Relaxed surfaces of GeTi2Os3 (P-3m1)

Miller indices refer to the conventional cell with roughly a = 4.3 Å, c = 5.3 Å. A slab's termination, or an adsorbate's site, needn't be the most stable one. Unless it was free, the lattice is the bulk crystal's, which may come from another functional.

A (0001) slab (3 Ge, 9 Os and 6 Ti atoms), relaxed in r2SCAN with the first 8 atoms held:
18
Lattice="4.313 0 0 -2.1565 3.7352 0 0 0 29.7259" pbc="T T F"
Os 0 2.49 11.754
Ge 0 0 12.661
Os 2.157 1.245 13.568
Ti 0 2.49 14.4
Os 0 0 15.316
Ti 2.157 1.245 16.233
Os 0 2.49 17.065
Ge 0 0 17.972
Ge 0 0 7.52
Os 2.157 1.245 8.35
Ti 0 2.49 8.949
Os 0 0 10.066
Ti 2.157 1.245 10.885
Os 2.157 1.245 18.882
Ti 0 2.49 19.746
Os 0 0 20.604
Ti 2.157 1.245 21.476
Os 0 2.49 22.159

A (0001) slab (6 Ge, 18 Os and 12 Ti atoms), relaxed in r2SCAN:
36
Lattice="4.313 0 0 0 7.4704 0 0 0 30.6329" pbc="T T F"
Ge 0 0.088 7.538
Os 2.157 1.163 8.399
Os 0 5.127 8.433
Ti 0 2.481 9.056
Ti 2.157 6.233 9.093
Os 2.157 3.707 9.972
Os 0 0.014 10.113
Ti 2.157 1.26 10.923
Ti 0 4.967 10.886
Os 0 2.495 11.746
Os 2.157 6.227 11.77
Ge 2.157 3.748 12.647
Ge 0 7.461 12.697
Os 2.157 1.25 13.58
Os 0 4.976 13.577
Ti 0 2.493 14.395
Ti 2.157 6.225 14.405
Os 0 0.001 15.323
Os 2.157 3.734 15.31
Ti 2.157 1.243 16.238
Ti 0 4.981 16.228
Os 0 2.485 17.052
Os 2.157 6.23 17.056
Ge 2.157 3.744 17.936
Ge 0 7.458 17.986
Os 2.157 1.24 18.887
Os 0 4.978 18.862
Ti 0 2.475 19.71
Ti 2.157 6.239 19.747
Os 2.157 3.721 20.52
Os 0 0.029 20.661
Ti 0 4.972 21.54
Ti 2.157 1.255 21.576
Os 0 2.573 22.233
Os 2.157 6.078 22.2
Ge 2.157 3.647 23.095

A (10-12) slab (5 Ge, 15 Os and 10 Ti atoms), relaxed in r2SCAN:
30
Lattice="4.313 0 0 0 9.1659 0 0 0 23.4085" pbc="T T F"
Ge 2.157 6.152 7.257
Ti 2.157 9.127 7.324
Ti 2.157 3.152 7.403
Os 0 1.535 7.478
Os 0 4.726 7.533
Os 0 7.578 7.498
Ti 0 0.047 9.509
Os 2.157 1.548 9.495
Ge 0 3.1 9.523
Os 2.157 4.63 9.583
Ti 0 6.15 9.569
Os 2.157 7.691 9.569
Ge 2.157 0.033 11.704
Os 0 1.562 11.686
Ti 2.157 3.067 11.651
Os 0 4.616 11.704
Os 0 7.669 11.722
Ti 2.157 6.165 11.758
Os 2.157 1.541 13.84
Ti 0 3.082 13.84
Os 2.157 4.602 13.825
Ti 0 0.019 13.9
Ge 0 6.131 13.886
Os 2.157 7.683 13.913
Os 0 1.654 15.91
Os 0 4.506 15.876
Os 0 7.697 15.931
Ti 2.157 6.08 16.006
Ti 2.157 0.105 16.085
Ge 2.157 3.08 16.152

A (11-20) slab (5 Ge, 15 Os and 10 Ti atoms), relaxed in r2SCAN:
30
Lattice="5.311 0 0 0 7.4704 0 0 0 23.3261" pbc="T T F"
Ge 0 0 7.188
Ti 3.628 2.512 7.341
Ti 1.683 4.959 7.341
Os 2.655 0 7.415
Os 1.015 2.422 7.459
Os 4.296 5.048 7.459
Ti 1.731 1.232 9.495
Os 4.405 1.254 9.516
Ge 0 3.735 9.482
Os 2.655 3.735 9.494
Os 0.906 6.217 9.516
Ti 3.58 6.239 9.495
Ge 0 0 11.663
Os 2.655 0 11.663
Os 0.902 2.497 11.663
Ti 3.56 2.482 11.663
Ti 1.751 4.988 11.663
Os 4.409 4.973 11.663
Ti 1.731 1.232 13.831
Os 4.405 1.254 13.81
Ge 0 3.735 13.844
Os 2.655 3.735 13.833
Os 0.906 6.217 13.81
Ti 3.58 6.239 13.831
Os 2.655 0 15.911
Os 1.015 2.422 15.867
Os 4.296 5.048 15.867
Ti 3.628 2.512 15.985
Ti 1.683 4.959 15.985
Ge 0 0 16.138

A (10-10) slab (4 Ge, 12 Os and 8 Ti atoms), relaxed in r2SCAN with the first 8 atoms held:
24
Lattice="4.313 0 0 0 5.311 0 0 0 28.3957" pbc="T T F"
Ti 0 1.739 12.33
Os 0 4.404 12.33
Os 2.157 0.907 13.575
Ti 2.157 3.572 13.575
Ge 0 0 14.82
Os 0 2.655 14.82
Ti 2.157 1.739 16.065
Os 2.157 4.404 16.065
Ge 0 0.107 7.416
Os 0 2.776 7.523
Ti 2.157 1.725 8.488
Os 2.157 4.436 8.602
Ti 0 3.551 9.823
Os 0 0.904 9.874
Os 2.157 2.633 11.073
Ge 2.157 5.297 11.062
Os 0 0.901 17.31
Ti 0 3.565 17.361
Os 2.157 2.642 18.548
Ge 2.157 5.281 18.513
Ti 0 1.672 19.87
Os 0 4.283 19.85
Os 2.157 0.898 20.853
Ti 2.157 3.402 21.022

A (10-11) slab (10 Ge, 30 Os and 20 Ti atoms), relaxed in r2SCAN:
60
Lattice="4.313 0 0 0 12.9858 0 0 0 29.9762" pbc="T T F"
Os 0 2.073 7.627
Ti 2.157 0.59 7.942
Ti 0 7.217 7.968
Os 2.157 5.82 8.523
Os 0 12.137 8.574
Ge 0 4.36 8.824
Ge 2.157 10.731 8.77
Os 2.157 2.884 9.34
Os 0 9.428 9.378
Ti 2.157 8.039 9.822
Ti 0 1.467 9.888
Os 2.157 0.028 10.444
Os 0 6.561 10.393
Ti 2.157 5.06 10.876
Ti 0 11.577 10.957
Os 0 3.674 11.421
Os 2.157 10.169 11.459
Ge 2.157 2.205 11.89
Ge 0 8.703 11.905
Os 2.157 7.246 12.398
Os 0 0.746 12.467
Ti 0 5.841 12.969
Ti 2.157 12.323 13.01
Os 2.157 4.378 13.451
Os 0 10.847 13.492
Ti 0 2.913 13.937
Ti 2.157 9.384 13.95
Os 2.157 1.519 14.48
Os 0 7.991 14.493
Ge 0 0.047 14.988
Ge 2.157 6.54 14.988
Os 0 5.088 15.483
Os 2.157 11.56 15.496
Ti 2.157 3.695 16.026
Ti 0 10.166 16.039
Os 0 2.232 16.484
Os 2.157 8.702 16.525
Ti 2.157 0.756 16.966
Ti 0 7.238 17.007
Os 0 12.334 17.51
Os 2.157 5.833 17.578
Ge 0 4.376 18.071
Ge 2.157 10.874 18.086
Os 2.157 2.91 18.517
Os 0 9.405 18.555
Ti 0 1.502 19.019
Ti 2.157 8.019 19.1
Os 2.157 0.066 19.532
Os 0 6.518 19.583
Ti 0 11.612 20.088
Ti 2.157 5.04 20.154
Os 0 3.651 20.599
Os 2.157 10.195 20.636
Ge 2.157 2.349 21.206
Ge 0 8.719 21.152
Os 0 0.942 21.402
Os 2.157 7.259 21.453
Ti 0 5.862 22.009
Ti 2.157 12.49 22.034
Os 0 11.006 22.349

A (10-13) slab (14 Ge, 42 Os and 28 Ti atoms), relaxed in r2SCAN:
84
Lattice="4.313 0 0 0 24.8009 0 0 0 25.8981" pbc="T T F"
Ge 0 0.151 7.515
Os 2.157 1.56 7.817
Os 0 14.212 7.769
Ti 0 3.079 7.868
Ti 2.157 15.536 7.949
Os 2.157 4.542 8.291
Os 0 17.007 8.288
Ti 0 6.116 8.459
Ti 2.157 18.56 8.456
Os 2.157 7.629 8.85
Ge 0 9.069 8.815
Os 0 20.095 8.871
Ge 2.157 21.521 8.874
Os 2.157 10.445 9.312
Os 0 22.929 9.259
Ti 2.157 24.39 9.343
Ti 0 11.987 9.366
Os 2.157 13.523 9.717
Os 0 1.179 9.834
Ti 2.157 2.674 10.047
Ti 0 15.053 9.999
Os 0 4.165 10.277
Os 2.157 16.588 10.264
Ge 2.157 5.69 10.564
Ge 0 18.115 10.561
Os 0 7.17 10.859
Os 2.157 19.584 10.864
Ti 2.157 8.662 11.094
Ti 0 21.066 11.121
Os 0 10.165 11.357
Os 2.157 22.569 11.381
Ti 2.157 11.669 11.58
Ti 0 24.077 11.638
Os 0 13.144 11.805
Os 2.157 0.754 11.887
Ge 2.157 14.653 12.133
Ge 0 2.272 12.195
Os 2.157 3.787 12.436
Os 0 16.183 12.4
Ti 0 5.268 12.648
Ti 2.157 17.662 12.644
Os 2.157 6.787 12.949
Os 0 19.188 12.949
Ti 0 8.306 13.25
Ti 2.157 20.713 13.255
Os 2.157 9.788 13.462
Os 0 22.192 13.499
Ge 0 11.303 13.703
Ge 2.157 23.722 13.765
Os 2.157 12.821 14.012
Os 0 0.43 14.093
Ti 2.157 1.906 14.318
Ti 0 14.298 14.261
Os 0 3.409 14.541
Os 2.157 15.806 14.517
Ti 2.157 4.912 14.804
Ti 0 17.31 14.777
Os 0 6.405 15.039
Os 2.157 18.791 15.034
Ge 2.157 7.885 15.334
Ge 0 20.26 15.337
Os 0 9.409 15.621
Os 2.157 21.788 15.634
Ti 2.157 10.9 15.851
Ti 0 23.322 15.899
Os 0 12.395 16.064
Os 2.157 0.051 16.181
Ti 0 1.587 16.532
Os 2.157 3.129 16.586
Ti 2.157 13.985 16.555
Os 0 15.446 16.639
Os 2.157 5.945 17.048
Ge 2.157 16.855 17.024
Os 0 18.28 17.027
Ge 0 4.505 17.083
Ti 0 7.458 17.439
Ti 2.157 19.815 17.442
Os 2.157 9.033 17.607
Os 0 21.369 17.61
Ti 2.157 22.839 17.949
Ti 0 10.496 18.03
Os 2.157 12.014 18.082
Os 0 24.164 18.129
Ge 0 13.423 18.383
